Relaxed structures from a DFT study of HCl adsorbed on Co/Si-terminated CoSi(100)

They can include metastable forms and reference structures, such as a clean host or a free molecule. Learned potentials proposed many of the starting structures, and made any amorphous part.

A slab (ClCo48HSi48), relaxed in rev-vdW-DF2 with the first 48 atoms held:
98
Lattice="12.4992 0 0 -3.1248 9.3744 0 0 0 22.5" pbc="T T F"
Co 0 2.219 6
Co 6.25 2.219 6
Co 3.125 5.344 6
Co 9.374 5.344 6
Co 0 8.469 6
Co 6.25 8.469 6
Si 0.983 0 6.055
Si 7.232 0 6.055
Si 4.107 3.125 6.055
Si 10.357 3.125 6.055
Si 0.983 6.25 6.055
Si 7.232 6.25 6.055
Si 4.687 0.58 6.874
Si 10.937 0.58 6.874
Co 2.468 1.562 6.929
Co 8.718 1.562 6.929
Si 1.562 3.704 6.874
Si 7.812 3.704 6.874
Co -0.657 4.687 6.929
Co 5.593 4.687 6.929
Si -1.562 6.829 6.874
Si 4.687 6.829 6.874
Co 2.468 7.812 6.929
Co 8.718 7.812 6.929
Co 4.687 2.468 8.21
Co 10.937 2.468 8.21
Co 1.562 5.593 8.21
Co 7.812 5.593 8.21
Co -1.562 8.718 8.21
Co 4.687 8.718 8.21
Si 0.58 1.562 8.264
Si 6.829 1.562 8.264
Si 3.704 4.687 8.264
Si 9.954 4.687 8.264
Si 0.58 7.812 8.264
Si 6.829 7.812 8.264
Co 5.344 0 9.139
Co 11.594 0 9.139
Si 3.125 0.983 9.084
Si 9.374 0.983 9.084
Co 2.219 3.125 9.139
Co 8.469 3.125 9.139
Si 0 4.107 9.084
Si 6.25 4.107 9.084
Co -0.906 6.25 9.139
Co 5.344 6.25 9.139
Si 3.125 7.232 9.084
Si 9.374 7.232 9.084
Co 0.014 2.215 10.428
Co 6.267 2.214 10.422
Co 3.135 5.337 10.426
Co 9.385 5.342 10.426
Co 0.013 8.476 10.429
Co 6.262 8.465 10.427
Si 0.985 0.003 10.497
Si 4.112 3.123 10.484
Si 10.357 3.121 10.49
Si 0.983 6.248 10.488
Si 7.233 6.248 10.493
Si 4.11 9.371 10.493
Si 4.706 0.569 11.298
Si 10.944 0.568 11.305
Co 8.739 1.535 11.313
Co 2.48 1.557 11.343
Si 1.574 3.692 11.323
Si 7.819 3.693 11.304
Co -0.647 4.666 11.298
Co 5.614 4.658 11.305
Si -1.559 6.824 11.304
Si 4.692 6.816 11.303
Co 2.484 7.781 11.311
Co 8.734 7.787 11.315
Co 4.745 2.485 12.595
Co 10.986 2.492 12.612
Co 1.601 5.606 12.608
Co 7.854 5.613 12.612
Co -1.518 8.738 12.616
Co 4.732 8.733 12.61
Si 0.604 1.538 12.836
Si 6.865 1.543 12.843
Si 3.724 4.652 12.802
Si 9.978 4.676 12.836
Si 0.614 7.787 12.844
Si 6.853 7.787 12.842
Co 8.465 3.073 13.408
Si 0.061 4.084 13.44
Co -0.916 6.203 13.413
Co 5.324 6.186 13.408
Co 2.224 9.319 13.402
Co 8.457 9.322 13.413
Si 3.244 0.918 13.458
Si 9.471 0.945 13.477
Co 2.219 3.042 13.507
Si 6.344 4.066 13.473
Si 3.217 7.186 13.476
Si 9.468 7.196 13.481
Cl 2.474 3.293 15.852
H 2.058 4.517 16.031

A slab (ClCo48HSi48), relaxed in rev-vdW-DF2 with the first 48 atoms held:
98
Lattice="12.4992 0 0 -3.1248 9.3744 0 0 0 22.5" pbc="T T F"
Co 0 2.219 6
Co 6.25 2.219 6
Co 3.125 5.344 6
Co 9.374 5.344 6
Co 0 8.469 6
Co 6.25 8.469 6
Si 0.983 0 6.055
Si 7.232 0 6.055
Si 4.107 3.125 6.055
Si 10.357 3.125 6.055
Si 0.983 6.25 6.055
Si 7.232 6.25 6.055
Si 4.687 0.58 6.874
Si 10.937 0.58 6.874
Co 2.468 1.562 6.929
Co 8.718 1.562 6.929
Si 1.562 3.704 6.874
Si 7.812 3.704 6.874
Co -0.657 4.687 6.929
Co 5.593 4.687 6.929
Si -1.562 6.829 6.874
Si 4.687 6.829 6.874
Co 2.468 7.812 6.929
Co 8.718 7.812 6.929
Co 4.687 2.468 8.21
Co 10.937 2.468 8.21
Co 1.562 5.593 8.21
Co 7.812 5.593 8.21
Co -1.562 8.718 8.21
Co 4.687 8.718 8.21
Si 0.58 1.562 8.264
Si 6.829 1.562 8.264
Si 3.704 4.687 8.264
Si 9.954 4.687 8.264
Si 0.58 7.812 8.264
Si 6.829 7.812 8.264
Co 5.344 0 9.139
Co 11.594 0 9.139
Si 3.125 0.983 9.084
Si 9.374 0.983 9.084
Co 2.219 3.125 9.139
Co 8.469 3.125 9.139
Si 0 4.107 9.084
Si 6.25 4.107 9.084
Co -0.906 6.25 9.139
Co 5.344 6.25 9.139
Si 3.125 7.232 9.084
Si 9.374 7.232 9.084
Co 0.013 2.227 10.429
Co 6.262 2.215 10.427
Co 3.142 5.339 10.422
Co 9.389 5.34 10.428
Co 0.01 8.462 10.426
Co 6.26 8.467 10.426
Si 0.983 -0.001 10.488
Si 4.111 3.121 10.493
Si 10.359 3.128 10.497
Si 0.987 6.247 10.484
Si 7.232 6.246 10.49
Si 4.108 9.373 10.493
Si 4.692 0.566 11.303
Si 10.94 0.574 11.304
Co 2.483 1.532 11.311
Co 8.734 1.537 11.315
Si 1.581 3.693 11.299
Si 7.819 3.693 11.305
Co -0.645 4.682 11.343
Co 5.614 4.66 11.313
Si -1.551 6.817 11.322
Si 4.695 6.818 11.304
Co 2.489 7.783 11.304
Co 8.728 7.791 11.298
Co 4.732 2.483 12.61
Co 10.981 2.488 12.616
Co 1.621 5.61 12.595
Co 7.861 5.617 12.612
Co -1.525 8.731 12.608
Co 4.729 8.738 12.612
Si 0.613 1.538 12.844
Si 6.853 1.537 12.843
Si 3.74 4.668 12.844
Si 9.978 4.663 12.836
Si 0.599 7.777 12.801
Si 6.853 7.801 12.836
Co 2.224 3.069 13.402
Co 8.457 3.072 13.413
Co 5.34 6.197 13.408
Si 9.435 7.209 13.44
Co 2.199 9.311 13.408
Co 8.458 9.327 13.413
Si 3.217 0.936 13.475
Si 9.468 0.946 13.481
Si 0.119 4.043 13.458
Si 6.346 4.07 13.477
Co -0.906 6.167 13.507
Si 3.22 7.191 13.473
Cl -0.647 6.428 15.85
H -1.051 7.656 16.025

A slab (ClCo48HSi48), relaxed in rev-vdW-DF2 with the first 48 atoms held:
98
Lattice="12.4992 0 0 -3.1248 9.3744 0 0 0 22.5" pbc="T T F"
Co 0 2.219 6
Co 6.25 2.219 6
Co 3.125 5.344 6
Co 9.374 5.344 6
Co 0 8.469 6
Co 6.25 8.469 6
Si 0.983 0 6.055
Si 7.232 0 6.055
Si 4.107 3.125 6.055
Si 10.357 3.125 6.055
Si 0.983 6.25 6.055
Si 7.232 6.25 6.055
Si 4.687 0.58 6.874
Si 10.937 0.58 6.874
Co 2.468 1.562 6.929
Co 8.718 1.562 6.929
Si 1.562 3.704 6.874
Si 7.812 3.704 6.874
Co -0.657 4.687 6.929
Co 5.593 4.687 6.929
Si -1.562 6.829 6.874
Si 4.687 6.829 6.874
Co 2.468 7.812 6.929
Co 8.718 7.812 6.929
Co 4.687 2.468 8.21
Co 10.937 2.468 8.21
Co 1.562 5.593 8.21
Co 7.812 5.593 8.21
Co -1.562 8.718 8.21
Co 4.687 8.718 8.21
Si 0.58 1.562 8.264
Si 6.829 1.562 8.264
Si 3.704 4.687 8.264
Si 9.954 4.687 8.264
Si 0.58 7.812 8.264
Si 6.829 7.812 8.264
Co 5.344 0 9.139
Co 11.594 0 9.139
Si 3.125 0.983 9.084
Si 9.374 0.983 9.084
Co 2.219 3.125 9.139
Co 8.469 3.125 9.139
Si 0 4.107 9.084
Si 6.25 4.107 9.084
Co -0.906 6.25 9.139
Co 5.344 6.25 9.139
Si 3.125 7.232 9.084
Si 9.374 7.232 9.084
Co 0.011 2.217 10.426
Co 6.261 2.212 10.426
Co 9.387 5.34 10.427
Co 3.138 5.35 10.428
Co 0.013 8.465 10.428
Co 6.266 8.464 10.423
Si 4.108 3.124 10.486
Si 10.358 3.123 10.493
Si 7.236 6.246 10.493
Si 0.984 6.252 10.496
Si -2.142 9.371 10.491
Si 4.112 9.372 10.486
Si 4.699 0.566 11.324
Si 10.944 0.569 11.304
Co 2.48 1.54 11.303
Co 8.739 1.534 11.306
Si 1.566 3.698 11.304
Si 7.818 3.691 11.302
Co -0.641 4.662 11.315
Co 5.609 4.658 11.308
Si -1.556 6.818 11.305
Si 4.707 6.819 11.297
Co 2.48 7.806 11.337
Co 8.738 7.785 11.313
Co 4.723 2.485 12.601
Co 10.979 2.487 12.611
Co 1.605 5.613 12.615
Co 7.856 5.607 12.611
Co -1.513 8.742 12.612
Co 4.743 8.736 12.601
Si 6.846 1.53 12.8
Si 0.605 1.55 12.837
Si 3.739 4.66 12.84
Si 9.977 4.662 12.843
Si 0.602 7.788 12.834
Si 6.864 7.792 12.845
Co 2.209 3.077 13.413
Co 8.449 3.062 13.408
Co -0.918 6.197 13.413
Co 5.348 6.193 13.402
Si 3.243 7.159 13.446
Co 8.465 9.322 13.408
Si 9.47 0.942 13.474
Si 3.195 0.959 13.451
Si 0.093 4.07 13.48
Si 6.34 4.06 13.473
Si 9.471 7.196 13.477
Co 2.221 9.286 13.506
Cl 5.599 0.193 15.847
H 3.673 9.105 16.075

A slab (ClCo48HSi48), relaxed in rev-vdW-DF2 with the first 48 atoms held:
98
Lattice="12.4992 0 0 -3.1248 9.3744 0 0 0 22.5" pbc="T T F"
Co 0 2.219 6
Co 6.25 2.219 6
Co 3.125 5.344 6
Co 9.374 5.344 6
Co 0 8.469 6
Co 6.25 8.469 6
Si 0.983 0 6.055
Si 7.232 0 6.055
Si 4.107 3.125 6.055
Si 10.357 3.125 6.055
Si 0.983 6.25 6.055
Si 7.232 6.25 6.055
Si 4.687 0.58 6.874
Si 10.937 0.58 6.874
Co 2.468 1.562 6.929
Co 8.718 1.562 6.929
Si 1.562 3.704 6.874
Si 7.812 3.704 6.874
Co -0.657 4.687 6.929
Co 5.593 4.687 6.929
Si -1.562 6.829 6.874
Si 4.687 6.829 6.874
Co 2.468 7.812 6.929
Co 8.718 7.812 6.929
Co 4.687 2.468 8.21
Co 10.937 2.468 8.21
Co 1.562 5.593 8.21
Co 7.812 5.593 8.21
Co -1.562 8.718 8.21
Co 4.687 8.718 8.21
Si 0.58 1.562 8.264
Si 6.829 1.562 8.264
Si 3.704 4.687 8.264
Si 9.954 4.687 8.264
Si 0.58 7.812 8.264
Si 6.829 7.812 8.264
Co 5.344 0 9.139
Co 11.594 0 9.139
Si 3.125 0.983 9.084
Si 9.374 0.983 9.084
Co 2.219 3.125 9.139
Co 8.469 3.125 9.139
Si 0 4.107 9.084
Si 6.25 4.107 9.084
Co -0.906 6.25 9.139
Co 5.344 6.25 9.139
Si 3.125 7.232 9.084
Si 9.374 7.232 9.084
Co 0.013 2.225 10.428
Co 6.262 2.215 10.427
Co 3.141 5.339 10.423
Co 9.388 5.341 10.428
Co 0.011 8.461 10.426
Co 6.261 8.467 10.426
Si 4.111 3.121 10.493
Si 10.359 3.127 10.496
Si 0.987 6.247 10.486
Si 7.233 6.246 10.491
Si -2.142 9.373 10.485
Si 4.108 9.373 10.493
Si 4.693 0.567 11.302
Si 10.941 0.573 11.304
Co 2.485 1.533 11.308
Co 8.734 1.537 11.315
Si 1.583 3.694 11.297
Si 7.819 3.693 11.305
Co -0.645 4.681 11.337
Co 5.613 4.66 11.313
Si -1.55 6.816 11.325
Si 4.695 6.818 11.304
Co 2.489 7.783 11.306
Co 8.729 7.789 11.303
Co 4.731 2.483 12.611
Co 10.98 2.488 12.615
Co 1.618 5.611 12.601
Co 7.861 5.617 12.613
Co -1.526 8.735 12.6
Co 4.73 8.737 12.611
Si 0.614 1.535 12.84
Si 6.853 1.537 12.843
Si 3.74 4.668 12.845
Si 9.977 4.663 12.835
Si 0.596 7.78 12.8
Si 6.854 7.8 12.837
Co 2.223 3.068 13.402
Co 8.457 3.072 13.413
Si 0.118 4.034 13.445
Co 5.34 6.197 13.408
Co 2.199 9.311 13.408
Co 8.459 9.326 13.413
Si 3.216 0.935 13.473
Si 9.468 0.945 13.48
Si 6.346 4.071 13.477
Co -0.903 6.161 13.506
Si 3.22 7.192 13.474
Si 9.445 7.208 13.451
Cl -0.641 6.443 15.847
H 0.56 5.985 16.067
